Relaxed structures from a DFT study of Zn in place of Ga at the 180° domain wall on (10-10) in wurtzite GaN

They can include metastable forms and reference structures, such as a clean host or a free molecule. Learned potentials proposed many of the starting structures, and made any amorphous part.

The defect with the wall at one place (Ga107N108Zn, charge -1), relaxed in r2SCAN+rVV10:
216
Lattice="10.3488 0 0 0 9.5308 0 0.0003 1.5883 24.8542" pbc="T T T"
N 2.854 2.295 0.97
Ga 4.834 2.295 0.973
N 8.028 2.295 0.971
Ga 10.008 2.294 0.975
N 2.854 5.471 0.971
Ga 4.834 5.472 0.975
N 8.027 5.472 0.973
Ga 10.008 5.472 0.98
N 2.854 8.649 0.97
Ga 4.834 8.649 0.973
N 8.028 8.648 0.971
Ga 10.008 8.649 0.975
Ga 2.226 0.706 1.844
Ga 7.401 0.706 1.844
Ga 2.227 3.883 1.844
Ga 7.401 3.883 1.845
Ga 2.227 7.06 1.844
Ga 7.401 7.06 1.845
N 0.286 0.706 1.867
N 5.46 0.706 1.865
N 0.286 3.882 1.868
N 5.46 3.882 1.866
N 0.286 7.061 1.868
N 5.46 7.061 1.866
N 2.863 0.706 3.692
Ga 4.81 0.706 3.701
N 8.037 0.706 3.693
Ga 9.985 0.706 3.702
N 2.863 3.883 3.693
Ga 4.81 3.883 3.702
N 8.037 3.883 3.694
Ga 9.985 3.882 3.703
N 2.863 7.06 3.693
Ga 4.81 7.06 3.702
N 8.037 7.06 3.694
Ga 9.985 7.06 3.703
N 0.276 2.294 4.612
Ga 2.223 2.294 4.6
N 5.45 2.294 4.611
Ga 7.397 2.294 4.6
N 0.276 5.471 4.61
Ga 2.223 5.471 4.599
N 5.45 5.471 4.61
Ga 7.397 5.471 4.6
N 0.276 8.649 4.611
Ga 2.223 8.649 4.599
N 5.45 8.649 4.611
Ga 7.397 8.649 4.6
N 2.873 2.295 6.438
N 8.047 2.295 6.439
N 2.873 5.471 6.437
N 8.047 5.471 6.438
N 2.873 8.649 6.437
N 8.047 8.649 6.438
Ga 4.814 2.295 6.457
Ga 9.988 2.295 6.457
Ga 4.814 5.471 6.456
Ga 9.988 5.471 6.456
Ga 4.814 8.649 6.456
Ga 9.988 8.649 6.456
N 0.267 0.706 7.332
Ga 2.246 0.706 7.327
N 5.441 0.706 7.334
Ga 7.421 0.706 7.328
N 0.267 3.883 7.332
Ga 2.246 3.883 7.327
N 5.441 3.883 7.333
Ga 7.421 3.883 7.328
N 0.268 7.06 7.329
Ga 2.248 7.06 7.325
N 5.441 7.06 7.332
Ga 7.421 7.06 7.327
Ga 0.333 0.706 9.28
N 2.314 0.706 9.265
Ga 5.508 0.706 9.281
N 7.487 0.706 9.266
Ga 0.333 3.883 9.28
N 2.313 3.883 9.265
Ga 5.508 3.883 9.281
N 7.487 3.883 9.266
Ga 0.334 7.06 9.275
N 2.314 7.06 9.263
Ga 5.509 7.06 9.28
N 7.487 7.06 9.265
Ga 2.938 2.295 10.153
N 4.879 2.295 10.161
Ga 8.113 2.295 10.155
N 10.054 2.295 10.157
Ga 2.939 5.472 10.151
N 4.88 5.472 10.159
Ga 8.114 5.472 10.152
N 10.054 5.474 10.154
Ga 2.939 8.648 10.151
N 4.88 8.648 10.159
Ga 8.114 8.648 10.152
N 10.054 8.646 10.154
Ga 0.351 2.295 12.007
N 2.299 2.295 11.988
Ga 5.529 2.295 12.007
N 7.475 2.295 11.99
Ga 0.355 5.474 12.001
N 2.302 5.473 11.986
Ga 5.529 5.471 12.005
N 7.474 5.472 11.987
Ga 0.355 8.646 12.001
N 2.302 8.647 11.986
Ga 5.529 8.649 12.005
N 7.474 8.648 11.987
Ga 2.932 3.883 12.914
N 4.883 3.884 12.904
Ga 8.114 3.884 12.915
N 10.061 3.892 12.892
Ga 2.934 7.06 12.913
N 4.885 7.06 12.907
Ga 8.11 7.06 12.912
N 10.06 7.06 12.904
Ga 2.932 10.237 12.914
N 4.883 10.236 12.904
Ga 8.114 10.236 12.915
N 10.061 10.228 12.892
N 2.296 3.884 14.738
Ga 5.523 3.883 14.749
N 7.465 3.889 14.738
N 2.296 7.06 14.74
N 7.47 7.06 14.74
N 2.296 10.236 14.738
Ga 5.523 10.237 14.749
N 7.465 10.231 14.738
Ga 0.341 3.87 14.752
Ga 0.346 7.06 14.753
Ga 5.522 7.06 14.752
Ga 0.341 10.25 14.752
N 10.033 2.295 15.59
Ga 2.931 2.295 15.675
N 4.891 2.295 15.651
Ga 8.122 2.295 15.662
Ga 2.927 5.468 15.665
N 4.879 5.472 15.659
Ga 8.111 5.47 15.664
N 10.058 5.472 15.656
N 4.879 8.648 15.659
N 10.058 8.648 15.656
Ga 2.927 8.652 15.665
Ga 8.111 8.65 15.664
Zn 0.352 2.295 17.495
N 2.368 2.295 17.494
Ga 5.516 2.295 17.497
N 7.464 2.295 17.494
Ga 0.339 5.457 17.506
N 2.296 5.472 17.495
Ga 5.521 5.472 17.498
N 7.464 5.475 17.491
N 2.296 8.648 17.495
Ga 5.521 8.648 17.498
N 7.464 8.645 17.491
Ga 0.34 8.663 17.506
Ga 2.932 3.871 18.401
N 4.892 3.89 18.418
Ga 8.123 3.883 18.408
N 10.033 3.936 18.447
Ga 2.928 7.06 18.406
N 4.879 7.06 18.415
Ga 8.117 7.06 18.404
N 10.061 7.06 18.411
Ga 2.932 10.249 18.402
N 4.892 10.23 18.418
Ga 8.123 10.237 18.409
N 10.033 10.184 18.447
Ga 0.34 3.886 20.232
Ga 5.522 3.884 20.246
Ga 0.34 7.06 20.243
N 2.295 7.06 20.249
Ga 5.522 7.06 20.245
N 7.472 7.06 20.247
Ga 0.339 10.234 20.232
Ga 5.522 10.236 20.246
N 2.297 3.885 20.25
N 7.466 3.883 20.255
N 2.297 10.235 20.25
N 7.466 10.237 20.255
Ga 2.935 2.295 21.146
Ga 8.118 2.295 21.149
Ga 2.937 5.47 21.149
Ga 8.121 5.469 21.149
Ga 2.937 8.65 21.149
Ga 8.121 8.65 21.15
N 4.882 2.295 21.168
N 10.062 2.295 21.171
N 4.885 5.474 21.17
N 10.063 5.477 21.183
N 4.885 8.646 21.17
N 10.063 8.643 21.183
Ga 0.35 2.295 23
N 2.292 2.295 22.997
Ga 5.526 2.295 23.001
N 7.466 2.295 22.998
Ga 0.352 5.473 23.008
N 2.293 5.472 22.999
Ga 5.526 5.472 23.003
N 7.467 5.473 22.998
Ga 0.351 8.646 23.008
N 2.293 8.648 22.999
Ga 5.526 8.648 23.003
N 7.467 8.647 22.998
Ga 2.921 3.882 23.874
N 4.901 3.883 23.891
Ga 8.097 3.883 23.874
N 10.076 3.882 23.895
Ga 2.922 7.06 23.876
N 4.902 7.06 23.893
Ga 8.098 7.06 23.876
N 10.077 7.06 23.902
Ga 2.921 10.237 23.874
N 4.901 10.237 23.891
Ga 8.097 10.237 23.875
N 10.076 10.237 23.895

The defect with the wall at one place (Ga107N108Zn, charge -1), relaxed in r2SCAN+rVV10:
216
Lattice="10.3488 0 0 0 9.5308 0 0.0003 1.5883 24.8542" pbc="T T T"
N 2.856 2.294 0.969
Ga 4.835 2.294 0.984
N 8.029 2.294 0.967
Ga 10.009 2.294 0.979
N 2.856 5.471 0.971
Ga 4.835 5.471 0.985
N 8.03 5.471 0.969
Ga 10.01 5.471 0.984
N 2.856 8.648 0.971
Ga 4.835 8.648 0.985
N 8.03 8.648 0.969
Ga 10.01 8.648 0.984
N 0.289 0.708 1.858
Ga 2.23 0.706 1.857
N 5.464 0.706 1.863
Ga 7.405 0.706 1.856
N 0.289 3.88 1.858
Ga 2.23 3.882 1.857
N 5.464 3.882 1.863
Ga 7.405 3.882 1.856
N 0.29 7.059 1.861
Ga 2.23 7.059 1.859
N 5.464 7.059 1.865
Ga 7.406 7.059 1.858
N 2.871 0.706 3.691
Ga 4.816 0.705 3.709
N 8.043 0.707 3.69
Ga 9.99 0.708 3.705
N 2.87 3.882 3.691
Ga 4.816 3.883 3.709
N 8.043 3.881 3.69
Ga 9.99 3.88 3.705
N 2.87 7.059 3.694
Ga 4.815 7.059 3.711
N 8.046 7.059 3.692
Ga 9.994 7.059 3.711
N 0.285 2.294 4.608
Ga 2.235 2.294 4.616
N 5.46 2.294 4.611
Ga 7.411 2.294 4.617
N 0.284 5.462 4.596
Ga 2.232 5.47 4.619
N 5.462 5.47 4.608
Ga 7.414 5.471 4.619
Ga 2.232 8.649 4.619
N 5.462 8.649 4.608
Ga 7.414 8.648 4.619
N 0.284 8.656 4.596
N 2.876 2.294 6.444
N 8.05 2.294 6.444
N 2.881 5.465 6.442
N 8.05 5.47 6.442
N 8.05 8.648 6.442
N 2.881 8.653 6.442
Ga 4.824 2.294 6.456
Ga 10 2.294 6.457
Ga 4.823 5.471 6.453
Ga 10.005 5.484 6.457
Ga 4.823 8.648 6.453
Ga 10.005 8.634 6.457
N 0.313 7.059 7.295
N 0.288 0.706 7.361
Ga 2.235 0.703 7.368
N 5.468 0.706 7.363
Ga 7.42 0.702 7.369
N 0.288 3.882 7.361
Ga 2.236 3.884 7.368
N 5.468 3.882 7.364
Ga 7.419 3.886 7.369
Ga 2.224 7.059 7.366
N 5.455 7.059 7.355
Ga 7.415 7.059 7.38
N 2.883 0.709 9.196
Ga 4.825 0.706 9.202
N 8.051 0.706 9.2
Ga 10.007 0.691 9.21
N 2.883 3.878 9.196
Ga 4.825 3.882 9.202
N 8.051 3.882 9.2
Ga 10.007 3.897 9.21
N 2.882 7.059 9.198
Ga 4.83 7.059 9.201
N 7.979 7.059 9.199
Zn 9.994 7.059 9.2
N 0.285 2.294 10.115
Ga 2.229 2.294 10.108
N 5.467 2.294 10.119
Ga 7.418 2.294 10.11
Ga 2.223 5.471 10.113
N 5.455 5.464 10.122
Ga 7.414 5.483 10.106
Ga 2.223 8.647 10.113
Ga 7.415 8.636 10.106
N 5.455 8.655 10.123
N 0.313 5.418 10.151
N 0.313 8.701 10.151
Ga 4.824 2.294 11.949
Ga 10.006 2.294 11.947
Ga 10.006 5.468 11.936
Ga 10.006 8.65 11.936
N 2.873 2.294 11.952
N 8.051 2.294 11.953
N 2.88 5.471 11.959
Ga 4.823 5.47 11.95
N 8.049 5.469 11.955
N 2.88 8.648 11.96
Ga 4.824 8.648 11.95
N 8.049 8.65 11.954
N 0.282 3.877 12.887
Ga 2.224 3.884 12.854
N 5.46 3.88 12.874
Ga 7.408 3.884 12.853
N 0.283 7.059 12.875
Ga 2.227 7.059 12.853
N 5.463 7.059 12.872
Ga 7.41 7.059 12.85
N 0.282 10.242 12.887
Ga 2.224 10.234 12.854
N 5.46 10.238 12.874
Ga 7.408 10.235 12.853
N 2.877 3.881 14.703
Ga 4.818 3.882 14.707
N 8.051 3.882 14.703
Ga 9.993 3.88 14.712
N 2.878 7.059 14.703
Ga 4.818 7.059 14.705
N 8.052 7.059 14.702
Ga 9.994 7.059 14.704
N 2.877 10.237 14.703
Ga 4.817 10.237 14.707
N 8.05 10.237 14.703
Ga 9.992 10.238 14.712
N 0.266 2.294 15.606
Ga 2.245 2.294 15.581
N 5.442 2.294 15.597
Ga 7.421 2.294 15.58
N 0.268 5.471 15.599
Ga 2.247 5.471 15.579
N 5.443 5.471 15.595
Ga 7.423 5.471 15.578
N 0.268 8.647 15.599
Ga 2.247 8.648 15.579
N 5.443 8.648 15.595
Ga 7.423 8.647 15.578
Ga 0.335 2.294 17.538
N 2.315 2.294 17.532
Ga 5.508 2.294 17.533
N 7.487 2.294 17.53
Ga 0.334 5.471 17.533
N 2.314 5.471 17.53
Ga 5.508 5.471 17.531
N 7.488 5.471 17.529
Ga 0.334 8.648 17.533
N 2.314 8.648 17.529
Ga 5.508 8.648 17.531
N 7.488 8.648 17.528
Ga 2.941 3.883 18.404
N 4.882 3.883 18.424
Ga 8.115 3.883 18.403
N 10.056 3.883 18.426
Ga 2.941 7.059 18.403
N 4.882 7.059 18.423
Ga 8.115 7.059 18.402
N 10.056 7.059 18.425
Ga 2.941 10.236 18.404
N 4.882 10.236 18.424
Ga 8.115 10.236 18.403
N 10.056 10.235 18.426
Ga 0.357 3.883 20.261
N 2.304 3.882 20.253
Ga 5.532 3.883 20.26
N 7.479 3.882 20.252
Ga 0.357 7.059 20.26
N 2.304 7.059 20.252
Ga 5.532 7.059 20.259
N 7.479 7.059 20.251
Ga 0.357 10.236 20.261
N 2.304 10.236 20.253
Ga 5.532 10.236 20.26
N 7.479 10.236 20.252
Ga 2.944 2.294 21.159
N 4.891 2.294 21.169
Ga 8.119 2.294 21.158
N 10.066 2.294 21.169
Ga 2.944 5.471 21.159
N 4.891 5.471 21.169
Ga 8.119 5.471 21.158
N 10.066 5.472 21.169
Ga 2.945 8.648 21.159
N 4.892 8.648 21.169
Ga 8.119 8.648 21.158
N 10.066 8.647 21.17
Ga 0.354 2.293 23.014
N 2.295 2.294 22.997
Ga 5.528 2.294 23.015
N 7.469 2.293 22.996
Ga 0.354 5.471 23.014
N 2.295 5.471 22.997
Ga 5.528 5.471 23.015
N 7.469 5.471 22.996
Ga 0.354 8.648 23.015
N 2.295 8.648 22.997
Ga 5.528 8.648 23.015
N 7.469 8.648 22.997
Ga 2.921 3.882 23.886
N 4.901 3.882 23.891
Ga 8.095 3.882 23.884
N 10.074 3.882 23.887
Ga 2.921 7.059 23.887
N 4.901 7.059 23.892
Ga 8.096 7.059 23.886
N 10.075 7.059 23.891
Ga 2.921 10.236 23.887
N 4.901 10.236 23.892
Ga 8.096 10.236 23.886
N 10.075 10.236 23.89

The defect with the wall at one place (Ga107N108Zn, charge -1), relaxed in r2SCAN+rVV10:
216
Lattice="10.3488 0 0 0 9.5308 0 0.0003 1.5883 24.8542" pbc="T T T"
N 2.852 2.295 0.966
Ga 4.831 2.295 0.978
N 8.025 2.295 0.967
Ga 10.006 2.294 0.977
N 2.852 5.472 0.966
Ga 4.831 5.472 0.978
N 8.025 5.472 0.967
Ga 10.005 5.473 0.978
N 2.852 8.649 0.967
Ga 4.831 8.649 0.978
N 8.025 8.649 0.967
Ga 10.006 8.649 0.979
Ga 2.224 0.706 1.848
Ga 7.399 0.706 1.849
Ga 2.224 3.883 1.847
Ga 7.398 3.883 1.848
Ga 2.224 7.06 1.849
Ga 7.399 7.06 1.849
N 0.283 0.706 1.861
N 5.458 0.706 1.862
N 0.284 3.883 1.858
N 5.458 3.883 1.861
N 0.283 7.06 1.861
N 5.458 7.06 1.862
N 2.861 0.706 3.689
Ga 4.808 0.706 3.706
N 8.036 0.706 3.69
Ga 9.983 0.706 3.705
N 2.862 3.883 3.687
Ga 4.808 3.883 3.704
N 8.035 3.883 3.688
Ga 9.982 3.883 3.701
N 2.861 7.06 3.689
Ga 4.808 7.06 3.706
N 8.036 7.06 3.69
Ga 9.983 7.061 3.705
N 0.274 2.297 4.601
Ga 2.221 2.295 4.602
N 5.449 2.295 4.606
Ga 7.396 2.295 4.604
N 0.274 5.47 4.601
Ga 2.221 5.471 4.602
N 5.449 5.471 4.606
Ga 7.396 5.472 4.604
N 0.274 8.649 4.605
Ga 2.22 8.649 4.604
N 5.45 8.649 4.607
Ga 7.397 8.649 4.607
N 2.873 2.297 6.433
N 8.046 2.295 6.435
N 2.873 5.47 6.433
N 8.046 5.471 6.435
N 2.872 8.649 6.433
N 8.047 8.649 6.439
Ga 4.812 2.295 6.459
Ga 9.988 2.296 6.455
Ga 4.812 5.471 6.459
Ga 9.988 5.471 6.455
Ga 4.811 8.649 6.46
Ga 9.99 8.649 6.464
N 0.272 0.713 7.316
Ga 2.245 0.708 7.329
N 5.439 0.707 7.328
Ga 7.421 0.707 7.334
N 0.265 3.883 7.328
Ga 2.243 3.883 7.329
N 5.44 3.883 7.331
Ga 7.421 3.884 7.331
N 0.272 7.054 7.316
Ga 2.245 7.059 7.329
N 5.439 7.059 7.328
Ga 7.421 7.06 7.334
Ga 0.325 0.694 9.28
N 2.311 0.706 9.26
Ga 5.502 0.707 9.281
N 7.472 0.712 9.267
Ga 0.329 3.884 9.283
N 2.309 3.883 9.264
Ga 5.504 3.884 9.283
N 7.483 3.883 9.266
Ga 0.325 7.073 9.28
N 2.311 7.061 9.26
Ga 5.502 7.06 9.281
N 7.472 7.055 9.267
Ga 8.12 8.649 10.149
N 10.023 8.649 10.086
Ga 2.927 2.291 10.152
N 4.87 2.296 10.161
Ga 8.112 2.293 10.152
N 10.051 2.295 10.156
Ga 2.927 5.476 10.152
N 4.87 5.47 10.161
Ga 8.112 5.474 10.152
N 10.051 5.472 10.156
Ga 2.931 8.649 10.164
N 4.881 8.649 10.152
Ga 0.343 2.28 12.009
N 2.296 2.295 11.991
Ga 5.525 2.295 12.002
N 7.464 2.299 11.988
Ga 0.343 5.487 12.009
N 2.296 5.472 11.991
Ga 5.525 5.472 12.002
N 7.464 5.468 11.988
Zn 0.354 8.649 11.997
N 2.366 8.649 11.989
Ga 5.519 8.649 12.001
N 7.464 8.649 11.991
Ga 2.925 3.883 12.902
N 4.877 3.883 12.912
Ga 8.114 3.884 12.9
N 10.059 3.883 12.907
N 10.031 7.008 12.942
Ga 2.928 7.073 12.897
N 4.889 7.053 12.915
Ga 8.12 7.061 12.905
Ga 2.928 10.225 12.897
N 4.889 10.245 12.915
Ga 8.12 10.237 12.905
N 10.031 10.289 12.942
Ga 0.339 3.884 14.739
N 2.293 3.883 14.746
Ga 5.521 3.884 14.741
N 7.47 3.884 14.744
Ga 0.339 7.058 14.726
N 2.295 7.058 14.747
Ga 5.521 7.06 14.742
Ga 0.339 10.24 14.726
N 2.295 10.239 14.747
Ga 5.521 10.238 14.742
N 7.464 7.06 14.752
N 7.464 10.237 14.752
Ga 2.927 8.649 15.65
Ga 2.93 2.293 15.653
N 4.881 2.297 15.666
Ga 8.113 2.293 15.653
N 10.059 2.3 15.679
Ga 2.93 5.473 15.653
N 4.881 5.47 15.666
Ga 8.113 5.474 15.653
N 10.059 5.467 15.679
N 4.879 8.649 15.664
Ga 8.111 8.649 15.653
N 10.058 8.649 15.667
Ga 0.349 2.297 17.495
N 2.3 2.296 17.501
Ga 5.524 2.296 17.491
N 7.472 2.296 17.499
Ga 0.349 5.47 17.495
N 2.3 5.471 17.501
Ga 5.524 5.471 17.491
N 7.472 5.471 17.499
Ga 0.348 8.649 17.487
N 2.298 8.649 17.499
Ga 5.523 8.649 17.488
N 7.472 8.649 17.5
Ga 2.939 3.883 18.407
N 4.888 3.883 18.417
Ga 8.114 3.883 18.407
N 10.062 3.883 18.426
Ga 2.938 7.061 18.405
N 4.887 7.06 18.416
Ga 8.113 7.06 18.405
N 10.062 7.061 18.419
Ga 2.938 10.237 18.405
N 4.887 10.237 18.416
Ga 8.113 10.237 18.405
N 10.062 10.237 18.419
Ga 5.526 3.883 20.246
Ga 0.351 7.061 20.246
N 2.302 7.06 20.249
Ga 5.526 7.06 20.245
N 7.476 7.06 20.249
Ga 0.351 10.237 20.246
N 2.302 10.237 20.249
Ga 5.526 10.237 20.245
N 7.476 10.237 20.249
Ga 0.351 3.883 20.251
N 2.302 3.883 20.251
N 7.476 3.883 20.25
Ga 2.945 2.294 21.154
N 4.891 2.294 21.167
Ga 8.119 2.295 21.154
N 10.065 2.294 21.169
Ga 2.945 5.472 21.154
N 4.891 5.472 21.167
Ga 8.119 5.472 21.154
N 10.065 5.473 21.169
Ga 2.944 8.649 21.153
N 4.891 8.649 21.166
Ga 8.119 8.649 21.153
N 10.065 8.649 21.168
Ga 0.352 2.294 23.008
N 2.294 2.294 22.994
Ga 5.527 2.295 23.007
N 7.468 2.294 22.994
Ga 0.352 5.472 23.009
N 2.294 5.472 22.994
Ga 5.527 5.472 23.007
N 7.468 5.472 22.994
Ga 0.352 8.649 23.007
N 2.294 8.649 22.994
Ga 5.527 8.649 23.006
N 7.468 8.649 22.994
Ga 2.921 3.883 23.878
N 4.901 3.883 23.889
Ga 8.095 3.883 23.879
N 10.074 3.883 23.889
Ga 2.921 7.06 23.879
N 4.901 7.06 23.889
Ga 8.095 7.06 23.879
N 10.074 7.061 23.889
Ga 2.921 10.237 23.879
N 4.9 10.237 23.889
Ga 8.095 10.237 23.879
N 10.075 10.237 23.89

The defect with the wall at one place (Ga107N108Zn, charge -1), relaxed in r2SCAN+rVV10:
216
Lattice="10.3488 0 0 0 9.5308 0 0.0003 1.5883 24.8542" pbc="T T T"
N 2.849 2.295 0.966
Ga 4.828 2.295 0.978
N 8.022 2.295 0.966
Ga 10.003 2.294 0.976
N 2.849 5.472 0.966
Ga 4.828 5.472 0.978
N 8.022 5.472 0.966
Ga 10.002 5.473 0.976
N 2.849 8.649 0.966
Ga 4.828 8.649 0.979
N 8.023 8.649 0.967
Ga 10.003 8.649 0.978
Ga 2.221 0.706 1.849
Ga 7.396 0.706 1.849
Ga 2.222 3.883 1.848
Ga 7.395 3.883 1.848
Ga 2.221 7.06 1.849
Ga 7.396 7.06 1.85
N 0.28 0.706 1.86
N 5.455 0.706 1.863
N 0.281 3.883 1.857
N 5.454 3.883 1.862
N 0.28 7.06 1.86
N 5.455 7.06 1.863
N 2.857 0.706 3.688
Ga 4.803 0.706 3.704
N 8.031 0.706 3.689
Ga 9.978 0.706 3.702
N 2.857 3.883 3.687
Ga 4.803 3.883 3.704
N 8.03 3.883 3.688
Ga 9.977 3.883 3.697
N 2.857 7.06 3.688
Ga 4.803 7.061 3.705
N 8.031 7.06 3.689
Ga 9.978 7.06 3.702
N 0.27 2.298 4.599
Ga 2.22 2.295 4.608
N 5.445 2.295 4.607
Ga 7.394 2.295 4.609
N 0.27 5.469 4.599
Ga 2.22 5.471 4.608
N 5.444 5.472 4.607
Ga 7.394 5.472 4.609
N 0.27 8.649 4.602
Ga 2.22 8.649 4.61
N 5.445 8.649 4.608
Ga 7.396 8.649 4.611
N 2.859 2.296 6.437
N 8.031 2.296 6.439
Ga 9.982 2.298 6.444
N 2.859 5.471 6.437
N 8.031 5.471 6.439
Ga 9.982 5.469 6.444
N 2.858 8.649 6.439
N 8.034 8.649 6.441
Ga 4.808 2.294 6.453
Ga 4.808 5.473 6.453
Ga 4.808 8.649 6.454
Ga 9.986 8.649 6.451
N 0.27 0.716 7.337
N 0.27 7.051 7.337
Ga 2.214 0.707 7.359
N 5.446 0.706 7.359
Ga 7.393 0.706 7.361
N 0.27 3.883 7.353
Ga 2.216 3.883 7.356
N 5.445 3.883 7.359
Ga 7.391 3.883 7.358
Ga 2.214 7.06 7.359
N 5.446 7.06 7.359
Ga 7.393 7.061 7.361
N 2.87 0.708 9.181
Ga 4.805 0.703 9.213
N 8.044 0.708 9.188
Ga 9.993 0.697 9.203
N 2.867 3.883 9.186
Ga 4.806 3.883 9.212
N 8.043 3.883 9.187
Ga 9.987 3.883 9.21
N 2.87 7.058 9.181
Ga 4.805 7.064 9.213
N 8.044 7.059 9.188
Ga 9.993 7.07 9.203
N 0.277 8.649 10.013
N 0.262 2.295 10.079
Ga 2.238 2.29 10.078
N 5.436 2.295 10.084
Ga 7.418 2.293 10.081
N 0.262 5.472 10.079
Ga 2.238 5.476 10.078
N 5.436 5.472 10.084
Ga 7.418 5.473 10.081
Ga 2.217 8.649 10.092
N 5.447 8.649 10.082
Ga 7.429 8.649 10.094
Ga 0.326 2.282 12.034
N 2.313 2.296 12.015
Ga 5.506 2.295 12.033
N 7.478 2.298 12.019
Ga 0.326 5.484 12.034
N 2.313 5.47 12.015
Ga 5.506 5.471 12.033
N 7.477 5.468 12.019
Zn 0.307 8.649 12.033
N 2.403 8.649 11.991
Ga 5.485 8.649 12.032
N 7.467 8.649 12.032
Ga 2.931 3.883 12.893
N 4.874 3.883 12.918
Ga 8.121 3.883 12.893
N 10.057 3.883 12.91
N 10.03 7.006 12.95
Ga 2.931 7.072 12.883
N 4.883 7.05 12.925
Ga 8.125 7.06 12.9
Ga 2.932 10.225 12.883
N 4.883 10.247 12.925
Ga 8.125 10.238 12.9
N 10.031 10.291 12.95
Ga 0.348 3.883 14.745
N 2.298 3.883 14.744
Ga 5.53 3.883 14.748
N 7.477 3.883 14.745
Ga 0.348 7.058 14.734
N 2.301 7.059 14.743
Ga 0.348 10.24 14.734
N 2.301 10.238 14.743
Ga 5.529 7.059 14.75
N 7.469 7.06 14.755
Ga 5.529 10.238 14.75
N 7.469 10.238 14.754
Ga 2.933 2.293 15.649
Ga 2.933 5.474 15.65
Ga 2.931 8.649 15.647
N 4.886 2.297 15.668
Ga 8.117 2.293 15.653
N 10.064 2.3 15.679
N 4.885 5.469 15.668
Ga 8.117 5.473 15.653
N 10.064 5.466 15.679
N 4.883 8.649 15.666
Ga 8.115 8.649 15.652
N 10.063 8.649 15.668
Ga 0.353 2.297 17.497
N 2.303 2.295 17.499
Ga 5.527 2.295 17.493
N 7.476 2.296 17.5
Ga 0.353 5.469 17.497
N 2.303 5.471 17.5
Ga 5.527 5.471 17.493
N 7.476 5.47 17.5
Ga 0.352 8.649 17.489
N 2.302 8.649 17.498
Ga 5.527 8.649 17.491
N 7.476 8.649 17.501
Ga 2.941 3.883 18.406
N 4.89 3.883 18.419
Ga 8.116 3.883 18.408
N 10.065 3.883 18.426
Ga 2.94 7.061 18.405
N 4.89 7.06 18.416
Ga 8.116 7.06 18.406
N 10.065 7.06 18.419
Ga 2.94 10.236 18.404
N 4.89 10.237 18.416
Ga 8.116 10.237 18.406
N 10.065 10.237 18.419
Ga 5.527 3.883 20.248
Ga 0.352 7.061 20.247
N 2.303 7.06 20.249
Ga 5.527 7.06 20.246
N 7.477 7.06 20.25
Ga 0.352 10.237 20.247
N 2.303 10.237 20.248
Ga 5.527 10.237 20.246
N 7.477 10.237 20.249
Ga 0.353 3.883 20.251
N 2.303 3.883 20.25
N 7.477 3.883 20.251
Ga 2.945 2.294 21.153
N 4.891 2.294 21.167
Ga 8.12 2.294 21.154
N 10.065 2.293 21.169
Ga 2.945 5.472 21.154
N 4.891 5.472 21.167
Ga 8.12 5.472 21.154
N 10.065 5.473 21.169
Ga 2.945 8.649 21.153
N 4.891 8.649 21.167
Ga 8.119 8.649 21.153
N 10.065 8.649 21.168
Ga 0.351 2.294 23.009
N 2.293 2.294 22.994
Ga 5.526 2.294 23.008
N 7.467 2.294 22.994
Ga 0.351 5.472 23.009
N 2.293 5.472 22.994
Ga 5.526 5.472 23.008
N 7.467 5.472 22.994
Ga 0.351 8.649 23.008
N 2.293 8.649 22.993
Ga 5.526 8.649 23.007
N 7.467 8.649 22.993
Ga 2.919 3.883 23.878
N 4.899 3.883 23.889
Ga 8.093 3.883 23.879
N 10.073 3.883 23.889
Ga 2.919 7.06 23.878
N 4.899 7.06 23.89
Ga 8.093 7.06 23.879
N 10.073 7.061 23.889
Ga 2.919 10.237 23.879
N 4.899 10.237 23.89
Ga 8.093 10.237 23.879
N 10.073 10.237 23.89
